Relaxed structures from a DFT study of a Ga vacancy near the interface of pseudomorphic Al0.5Ga0.5N on GaN(0001)

They can include metastable forms and reference structures, such as a clean host or a free molecule. Learned potentials proposed many of the starting structures, and made any amorphous part.

A periodic cell (Al80Ga239N320, charge -1, net moment 2 μB), relaxed in HSE06:
639
Lattice="12.7344 11.0283 0 -12.7344 11.0283 0 0 0 25.6158" pbc="T T T"
N 0.001 1.838 0.727
N -4.778 4.595 0.682
N -1.591 4.597 0.725
N 1.588 4.594 0.676
N 4.776 4.596 0.727
N -6.371 7.352 0.683
N -3.184 7.355 0.726
N -0.004 7.352 0.674
N 3.185 7.354 0.712
N 6.366 7.352 0.683
N -11.142 10.11 0.728
N -7.963 10.108 0.683
N -4.775 10.111 0.727
N -1.596 10.11 0.68
N 1.593 10.112 0.72
N 4.773 10.11 0.678
N 7.961 10.112 0.728
N 11.14 10.108 0.684
N -9.554 12.864 0.683
N -6.367 12.868 0.727
N -3.188 12.866 0.682
N 0 12.869 0.725
N 3.18 12.867 0.68
N 6.369 12.869 0.727
N 9.548 12.866 0.683
N -4.779 15.623 0.682
N -1.592 15.625 0.727
N 1.588 15.623 0.682
N 4.776 15.626 0.727
N -3.182 18.382 0.728
N -0.003 18.379 0.683
N 3.184 18.382 0.728
Ga -3.189 3.675 1.332
Ga 0.004 3.68 1.343
Ga 3.176 3.674 1.33
Ga -4.781 6.432 1.333
Ga -1.587 6.437 1.342
Ga 1.586 6.432 1.322
Ga 4.777 6.438 1.34
Ga -9.547 9.193 1.348
Ga -6.373 9.188 1.334
Ga -3.179 9.194 1.345
Ga -0.005 9.188 1.325
Ga 3.187 9.193 1.337
Ga 6.361 9.19 1.331
Ga 9.555 9.194 1.348
Ga -7.965 11.945 1.334
Ga -1.598 11.945 1.331
Ga 4.769 11.946 1.33
Ga 11.137 11.945 1.333
Ga -11.139 11.95 1.347
Ga -4.771 11.951 1.347
Ga 1.596 11.95 1.342
Ga 7.963 11.952 1.347
Ga -6.364 14.707 1.347
Ga -3.19 14.702 1.334
Ga 0.004 14.707 1.346
Ga 3.177 14.702 1.332
Ga 6.371 14.709 1.347
Ga -4.781 17.459 1.334
Ga -1.588 17.464 1.348
Ga 1.586 17.459 1.334
Ga 4.779 17.465 1.348
Ga -0.006 20.216 1.335
N -3.187 3.676 3.295
N 0.001 3.678 3.301
N 3.18 3.675 3.293
N -4.778 6.433 3.295
N -1.591 6.435 3.3
N 1.589 6.433 3.288
N 4.776 6.435 3.298
N -9.55 9.191 3.305
N -6.37 9.19 3.296
N -3.183 9.192 3.302
N -0.003 9.19 3.29
N 3.184 9.192 3.296
N 6.364 9.19 3.294
N 9.552 9.192 3.305
N -11.142 11.948 3.304
N -7.962 11.946 3.296
N -4.775 11.949 3.304
N -1.595 11.947 3.294
N 1.592 11.949 3.3
N 4.772 11.947 3.293
N 7.96 11.949 3.304
N 11.14 11.946 3.296
N -6.366 14.706 3.303
N -3.187 14.704 3.296
N 0.001 14.706 3.303
N 3.181 14.704 3.295
N 6.368 14.706 3.304
N -4.778 17.461 3.296
N -1.591 17.463 3.305
N 1.589 17.461 3.296
N 4.776 17.463 3.304
N -0.003 20.217 3.297
Ga -0.002 1.839 3.929
Ga -4.775 4.596 3.933
Ga -1.593 4.596 3.928
Ga 1.591 4.597 3.93
Ga 4.772 4.596 3.927
Ga -6.367 7.353 3.934
Ga -3.185 7.352 3.928
Ga 0.001 7.353 3.928
Ga 3.181 7.353 3.925
Ga 6.366 7.353 3.931
Ga -11.145 10.109 3.932
Ga -7.959 10.11 3.935
Ga -4.777 10.109 3.93
Ga -1.591 10.11 3.931
Ga 1.59 10.108 3.925
Ga 4.774 10.11 3.93
Ga 7.956 10.109 3.93
Ga 11.142 10.111 3.935
Ga -9.551 12.868 3.933
Ga -6.369 12.866 3.931
Ga -3.183 12.867 3.933
Ga -0.002 12.866 3.929
Ga 3.183 12.867 3.932
Ga 6.365 12.866 3.929
Ga 9.551 12.868 3.934
Ga -4.776 15.624 3.934
Ga -1.594 15.623 3.931
Ga 1.592 15.624 3.934
Ga 4.773 15.623 3.931
Ga -3.186 18.38 3.931
Ga 0 18.381 3.935
Ga 3.182 18.38 3.932
N -0.001 1.838 5.889
N -4.776 4.596 5.892
N -1.593 4.595 5.888
N 1.591 4.596 5.888
N 4.774 4.595 5.887
N -6.368 7.352 5.893
N -3.185 7.352 5.888
N -0.001 7.353 5.887
N 3.182 7.352 5.885
N 6.366 7.353 5.889
N -11.144 10.109 5.891
N -7.96 10.109 5.893
N -4.777 10.109 5.89
N -1.593 10.11 5.889
N 1.59 10.109 5.885
N 4.774 10.11 5.888
N 7.957 10.109 5.89
N 11.142 10.11 5.893
N -9.552 12.867 5.891
N -6.369 12.866 5.89
N -3.184 12.866 5.892
N -0.001 12.866 5.889
N 3.183 12.867 5.89
N 6.366 12.866 5.889
N 9.55 12.867 5.892
N -4.776 15.623 5.892
N -1.593 15.623 5.891
N 1.591 15.623 5.892
N 4.774 15.623 5.89
N -3.185 18.38 5.891
N -0.001 18.38 5.893
N 3.182 18.38 5.891
Ga -3.184 3.677 6.525
Ga -0.001 3.677 6.523
Ga 3.182 3.677 6.523
Ga -4.775 6.434 6.525
Ga -1.593 6.433 6.523
Ga 1.591 6.434 6.522
Ga 4.773 6.434 6.522
Ga -9.552 9.19 6.526
Ga -6.368 9.19 6.526
Ga -3.184 9.19 6.524
Ga 0 9.19 6.522
Ga 3.182 9.19 6.521
Ga 6.365 9.191 6.523
Ga 9.549 9.19 6.525
Ga -11.144 11.948 6.525
Ga -7.96 11.948 6.525
Ga -4.777 11.947 6.525
Ga -1.592 11.947 6.524
Ga 1.59 11.946 6.523
Ga 4.774 11.947 6.524
Ga 7.957 11.948 6.524
Ga 11.142 11.948 6.525
Ga -6.37 14.705 6.524
Ga -3.184 14.704 6.525
Ga -0.001 14.703 6.525
Ga 3.183 14.704 6.525
Ga 6.366 14.704 6.525
Ga -4.777 17.462 6.525
Ga -1.594 17.461 6.526
Ga 1.591 17.461 6.526
Ga 4.774 17.461 6.526
Ga -0.001 20.219 6.526
N -3.185 3.676 8.481
N -0.002 3.676 8.482
N 3.183 3.676 8.48
N -4.776 6.433 8.482
N -1.593 6.433 8.481
N 1.591 6.433 8.477
N 4.774 6.433 8.481
N -9.552 9.19 8.485
N -6.368 9.19 8.483
N -3.185 9.19 8.483
N -0.001 9.19 8.478
N 3.182 9.19 8.48
N 6.366 9.19 8.48
N 9.549 9.19 8.484
N -11.144 11.947 8.484
N -7.96 11.947 8.482
N -4.777 11.947 8.484
N -1.593 11.947 8.481
N 1.59 11.947 8.482
N 4.774 11.947 8.48
N 7.958 11.947 8.483
N 11.142 11.947 8.482
N -6.369 14.704 8.483
N -3.184 14.704 8.482
N -0.001 14.704 8.485
N 3.183 14.704 8.482
N 6.366 14.704 8.484
N -4.777 17.461 8.481
N -1.593 17.461 8.485
N 1.591 17.461 8.483
N 4.774 17.461 8.485
N -0.001 20.218 8.483
Ga -0.002 1.838 9.119
Ga -4.775 4.595 9.117
Ga -1.594 4.595 9.119
Ga 1.591 4.597 9.115
Ga 4.772 4.595 9.119
Ga -6.367 7.352 9.118
Ga -3.185 7.351 9.119
Ga 0 7.353 9.115
Ga 3.181 7.352 9.117
Ga 6.366 7.353 9.116
Ga -11.145 10.109 9.12
Ga -7.959 10.11 9.117
Ga -4.777 10.108 9.12
Ga -1.591 10.109 9.116
Ga 1.589 10.108 9.118
Ga 4.774 10.11 9.115
Ga 7.956 10.109 9.118
Ga 11.142 10.11 9.117
Ga -9.551 12.867 9.116
Ga -6.37 12.865 9.119
Ga -3.183 12.866 9.117
Ga -0.002 12.864 9.12
Ga 3.183 12.866 9.117
Ga 6.364 12.865 9.12
Ga 9.55 12.867 9.117
Ga -4.776 15.624 9.116
Ga -1.594 15.622 9.12
Ga 1.592 15.623 9.118
Ga 4.773 15.622 9.121
Ga -3.186 18.38 9.119
Ga 0 18.38 9.118
Ga 3.181 18.379 9.121
N -0.004 1.837 11.077
N -4.774 4.596 11.073
N -1.595 4.594 11.076
N 1.592 4.597 11.068
N 4.771 4.594 11.077
N -6.366 7.352 11.073
N -3.187 7.35 11.077
N 0.001 7.353 11.068
N 3.179 7.35 11.073
N 6.367 7.353 11.071
N -11.146 10.107 11.078
N -7.958 10.11 11.073
N -4.779 10.107 11.078
N -1.591 10.11 11.07
N 1.588 10.107 11.074
N 4.775 10.11 11.069
N 7.956 10.108 11.076
N 11.144 10.11 11.073
N -9.55 12.866 11.07
N -6.371 12.864 11.078
N -3.182 12.867 11.073
N -0.003 12.863 11.078
N 3.184 12.866 11.071
N 6.363 12.864 11.077
N 9.552 12.868 11.072
N -4.774 15.624 11.071
N -1.595 15.621 11.079
N 1.593 15.623 11.074
N 4.771 15.62 11.079
N -3.187 18.379 11.078
N 0.001 18.381 11.074
N 3.18 18.378 11.079
Ga -3.185 3.676 11.72
Ga 0.001 3.679 11.708
Ga 3.178 3.675 11.716
Ga -4.777 6.431 11.719
Ga -1.589 6.435 11.709
Ga 1.588 6.433 11.72
Ga 4.772 6.436 11.709
Ga -9.55 9.191 11.707
Ga -6.37 9.188 11.719
Ga -3.181 9.19 11.708
Ga -0.002 9.187 11.72
Ga 3.183 9.19 11.709
Ga 6.363 9.19 11.715
Ga 9.55 9.192 11.707
Ga -11.143 11.949 11.707
Ga -7.963 11.946 11.718
Ga -4.774 11.947 11.708
Ga -1.594 11.944 11.72
Ga 1.593 11.945 11.71
Ga 4.771 11.944 11.719
Ga 7.959 11.949 11.708
Ga 11.139 11.947 11.719
Ga -6.367 14.705 11.705
Ga -3.188 14.702 11.719
Ga 0.001 14.703 11.709
Ga 3.18 14.7 11.72
Ga 6.369 14.704 11.709
Ga -4.78 17.46 11.716
Ga -1.592 17.461 11.707
Ga 1.588 17.458 11.719
Ga 4.777 17.461 11.708
Ga -0.004 20.217 11.718
N -3.213 3.66 13.684
N 0.03 3.694 13.657
N 3.15 3.656 13.677
N -4.806 6.416 13.684
N 1.56 6.416 13.677
N -1.561 6.451 13.658
N 4.802 6.452 13.66
N -9.521 9.207 13.66
N -6.398 9.172 13.684
N -3.153 9.208 13.659
N -0.031 9.172 13.679
N 3.213 9.207 13.654
N 6.338 9.175 13.675
N 9.581 9.208 13.659
N -7.991 11.929 13.683
N -1.623 11.929 13.684
N 4.744 11.929 13.681
N 11.112 11.93 13.683
N -11.113 11.963 13.659
N -4.746 11.964 13.661
N 1.623 11.964 13.659
N 7.99 11.966 13.66
N -6.336 14.721 13.657
N -3.216 14.686 13.685
N 0.03 14.72 13.661
N 3.153 14.684 13.686
N 6.398 14.722 13.661
N -4.805 17.443 13.68
N 1.561 17.442 13.685
N -1.562 17.478 13.66
N 4.805 17.478 13.661
N -0.031 20.2 13.684
Ga 0.002 1.843 14.283
Al -4.776 4.594 14.269
Ga -1.586 4.6 14.287
Al 1.589 4.599 14.276
Ga 4.773 4.594 14.272
Al -6.368 7.35 14.268
Ga -3.177 7.353 14.284
Al 0.002 7.351 14.278
Ga 3.175 7.357 14.299
Al 6.365 7.355 14.258
Ga -11.141 10.111 14.28
Al -7.961 10.108 14.267
Ga -4.772 10.109 14.282
Al -1.59 10.106 14.271
Ga 1.596 10.106 14.292
Al 4.771 10.105 14.271
Ga 7.959 10.112 14.282
Al 11.14 10.109 14.267
Al -9.555 12.866 14.267
Ga -6.366 12.868 14.28
Al -3.185 12.864 14.269
Ga 0.005 12.863 14.285
Al 3.182 12.86 14.274
Ga 6.367 12.865 14.285
Al 9.549 12.867 14.268
Al -4.779 15.623 14.268
Ga -1.59 15.623 14.281
Al 1.59 15.619 14.269
Ga 4.777 15.622 14.283
Ga -3.183 18.382 14.28
Al -0.002 18.378 14.267
Ga 3.186 18.38 14.281
N 6.34 7.34 16.148
N 0.028 1.851 16.236
N -4.807 4.578 16.163
N -1.561 4.614 16.241
N 1.561 4.57 16.156
N 4.8 4.605 16.224
N -6.402 7.333 16.162
N -0.034 7.338 16.158
N -3.157 7.37 16.237
N 3.209 7.369 16.245
N -11.115 10.122 16.237
N -7.993 10.089 16.162
N -4.749 10.126 16.238
N -1.628 10.093 16.163
N 1.616 10.123 16.232
N 4.752 10.09 16.153
N 7.992 10.129 16.237
N 11.111 10.089 16.161
N -9.585 12.842 16.161
N -3.219 12.849 16.163
N 3.152 12.843 16.167
N 9.521 12.85 16.162
N -6.341 12.882 16.238
N 0.028 12.882 16.239
N 6.397 12.885 16.238
N -4.812 15.607 16.164
N -1.565 15.639 16.238
N 1.559 15.602 16.164
N 4.803 15.639 16.239
N -3.155 18.397 16.237
N -0.033 18.36 16.162
N 3.211 18.395 16.238
Ga -3.188 3.675 16.811
Al 0.013 3.683 16.813
Ga 3.163 3.674 16.804
Ga -4.782 6.43 16.809
Al -1.576 6.443 16.815
Al 4.767 6.444 16.757
Al -9.547 9.191 16.802
Ga -6.377 9.184 16.807
Al -3.176 9.194 16.805
Ga -0.003 9.178 16.816
Ga 6.352 9.191 16.808
Al 9.555 9.195 16.802
Al -11.14 11.949 16.802
Ga -7.972 11.942 16.806
Ga -1.6 11.939 16.809
Al 1.599 11.937 16.819
Ga 4.766 11.929 16.822
Ga 11.134 11.943 16.808
Al -4.772 11.95 16.802
Al 7.965 11.954 16.803
Al -6.37 14.71 16.801
Ga -3.197 14.699 16.808
Al 0.004 14.703 16.805
Ga 3.174 14.691 16.811
Al 6.374 14.708 16.804
Ga -4.79 17.462 16.805
Al -1.588 17.464 16.801
Ga 1.582 17.452 16.807
Al 4.78 17.462 16.803
Ga -0.011 20.212 16.806
Ga 1.589 6.433 16.899
Al 3.193 9.188 16.872
N 5.032 6.329 18.623
N 0.013 3.647 18.703
N -1.6 6.46 18.705
N -9.518 9.206 18.697
N -3.157 9.216 18.699
N 9.587 9.21 18.697
N 3.243 9.367 18.681
N -11.112 11.953 18.698
N -4.745 11.967 18.697
N 1.608 11.988 18.706
N 8.001 11.976 18.698
N -6.336 14.715 18.698
N 0.027 14.732 18.698
N 6.407 14.739 18.697
N -1.555 17.482 18.696
N 4.805 17.483 18.697
N 3.142 3.638 18.765
N -3.217 3.66 18.769
N 1.408 6.312 18.757
N -4.82 6.421 18.767
N -6.402 9.173 18.767
N -0.041 9.174 18.77
N 6.352 9.19 18.769
N -7.994 11.924 18.767
N -1.631 11.933 18.768
N 11.104 11.915 18.767
N 4.772 11.968 18.776
N -3.221 14.689 18.767
N 3.151 14.691 18.769
N -4.792 17.449 18.768
N 1.559 17.443 18.767
N -0.032 20.196 18.767
Ga -0.001 1.826 19.337
Al -4.778 4.6 19.334
Ga -1.573 4.608 19.326
Al 1.562 4.601 19.324
Ga 4.752 4.559 19.349
Al -6.378 7.349 19.334
Al 0.011 7.331 19.321
Ga -3.186 7.362 19.336
Ga -11.135 10.108 19.335
Al -7.967 10.103 19.334
Ga -4.768 10.114 19.335
Al -1.591 10.104 19.332
Ga 1.636 10.078 19.319
Al 4.753 10.116 19.33
Ga 7.972 10.128 19.334
Al 11.136 10.102 19.335
Al -9.565 12.854 19.333
Ga -6.362 12.864 19.334
Al -3.192 12.864 19.334
Ga 0.007 12.871 19.334
Al 3.177 12.855 19.329
Ga 6.384 12.888 19.336
Al 9.549 12.868 19.334
Al -4.788 15.624 19.333
Ga -1.587 15.629 19.334
Al 1.584 15.618 19.334
Ga 4.783 15.627 19.334
Ga -3.165 18.39 19.334
Al -0.004 18.375 19.334
Ga 3.19 18.382 19.335
Al 6.403 7.394 19.354
N -4.81 4.581 21.229
N 1.55 4.551 21.233
N -6.407 7.334 21.229
N -0.054 7.338 21.232
N 6.342 7.341 21.235
N -7.997 10.087 21.229
N -1.633 10.094 21.23
N 4.758 10.11 21.237
N 11.108 10.085 21.23
N -9.588 12.839 21.23
N -3.224 12.849 21.228
N 9.519 12.848 21.23
N 3.148 12.851 21.229
N -4.814 15.605 21.229
N 1.554 15.605 21.229
N -0.035 18.359 21.228
N 0.027 1.842 21.303
N -1.563 4.613 21.298
N 4.804 4.601 21.301
N -3.164 7.375 21.302
N -11.113 10.122 21.299
N -4.75 10.128 21.299
N 1.61 10.14 21.301
N 7.995 10.132 21.3
N -6.339 12.88 21.298
N 0.022 12.892 21.3
N 6.407 12.896 21.303
N -1.566 15.644 21.298
N 4.805 15.644 21.298
N -3.15 18.4 21.299
N 3.212 18.397 21.298
N 3.216 7.367 21.52
Ga 1.547 6.408 21.814
Al 3.188 9.243 21.835
Ga -3.192 3.674 21.86
Al -0.002 3.67 21.862
Ga 3.162 3.666 21.866
Ga -4.788 6.431 21.865
Al -1.594 6.439 21.859
Al 4.82 6.413 21.868
Al -9.547 9.191 21.866
Ga -6.379 9.185 21.864
Al -3.18 9.196 21.864
Ga -0.009 9.186 21.853
Ga 6.357 9.199 21.869
Al 9.556 9.196 21.867
Al -11.14 11.946 21.867
Ga -7.972 11.939 21.864
Al -4.772 11.949 21.866
Ga -1.604 11.942 21.861
Ga 11.13 11.938 21.866
Al 1.591 11.955 21.856
Ga 4.772 11.956 21.86
Al 7.967 11.956 21.866
Al -6.361 14.7 21.866
Ga -3.196 14.699 21.863
Al 0.002 14.71 21.865
Ga 3.173 14.699 21.861
Al 6.375 14.714 21.866
Ga -4.776 17.456 21.866
Al -1.586 17.465 21.867
Ga 1.581 17.455 21.864
Al 4.779 17.465 21.866
Ga -0.011 20.211 21.865
N -3.22 3.657 23.824
N 0.03 3.692 23.762
N 3.149 3.653 23.827
N -4.813 6.416 23.826
N 1.551 6.409 23.81
N 4.821 6.448 23.765
N -1.563 6.453 23.76
N -9.517 9.21 23.763
N -6.403 9.172 23.825
N -3.151 9.213 23.763
N -0.037 9.174 23.822
N 3.22 9.221 23.753
N 6.336 9.173 23.829
N 9.586 9.211 23.764
N -7.994 11.927 23.825
N -1.628 11.931 23.824
N 4.743 11.936 23.825
N 11.106 11.926 23.827
N -11.108 11.965 23.764
N -4.742 11.968 23.762
N 1.625 11.974 23.759
N 7.995 11.97 23.764
N -6.332 14.723 23.762
N -3.219 14.686 23.824
N 0.033 14.729 23.762
N 3.148 14.689 23.824
N 6.402 14.729 23.764
N -4.807 17.442 23.826
N 1.557 17.444 23.825
N -1.557 17.483 23.763
N 4.809 17.484 23.763
N -0.035 20.199 23.826
Ga 0.003 1.84 24.388
Al -4.779 4.595 24.397
Ga -1.588 4.599 24.385
Al 1.584 4.594 24.388
Ga 4.779 4.593 24.39
Al -6.372 7.351 24.398
Ga -3.18 7.357 24.386
Al -0.005 7.351 24.384
Ga 3.182 7.358 24.364
Al 6.367 7.354 24.399
Ga -11.138 10.112 24.39
Al -7.964 10.107 24.398
Ga -4.771 10.113 24.389
Al -1.596 10.109 24.393
Ga 1.594 10.115 24.377
Al 4.772 10.113 24.391
Ga 7.965 10.116 24.39
Al 11.138 10.107 24.399
Al -9.556 12.863 24.398
Ga -6.363 12.868 24.389
Al -3.188 12.865 24.397
Ga 0.004 12.871 24.385
Al 3.179 12.867 24.394
Ga 6.372 12.873 24.388
Al 9.547 12.866 24.398
Al -4.78 15.621 24.398
Ga -1.588 15.627 24.389
Al 1.587 15.623 24.397
Ga 4.779 15.628 24.388
Ga -3.177 18.385 24.391
Al -0.004 18.379 24.399
Ga 3.188 18.384 24.39
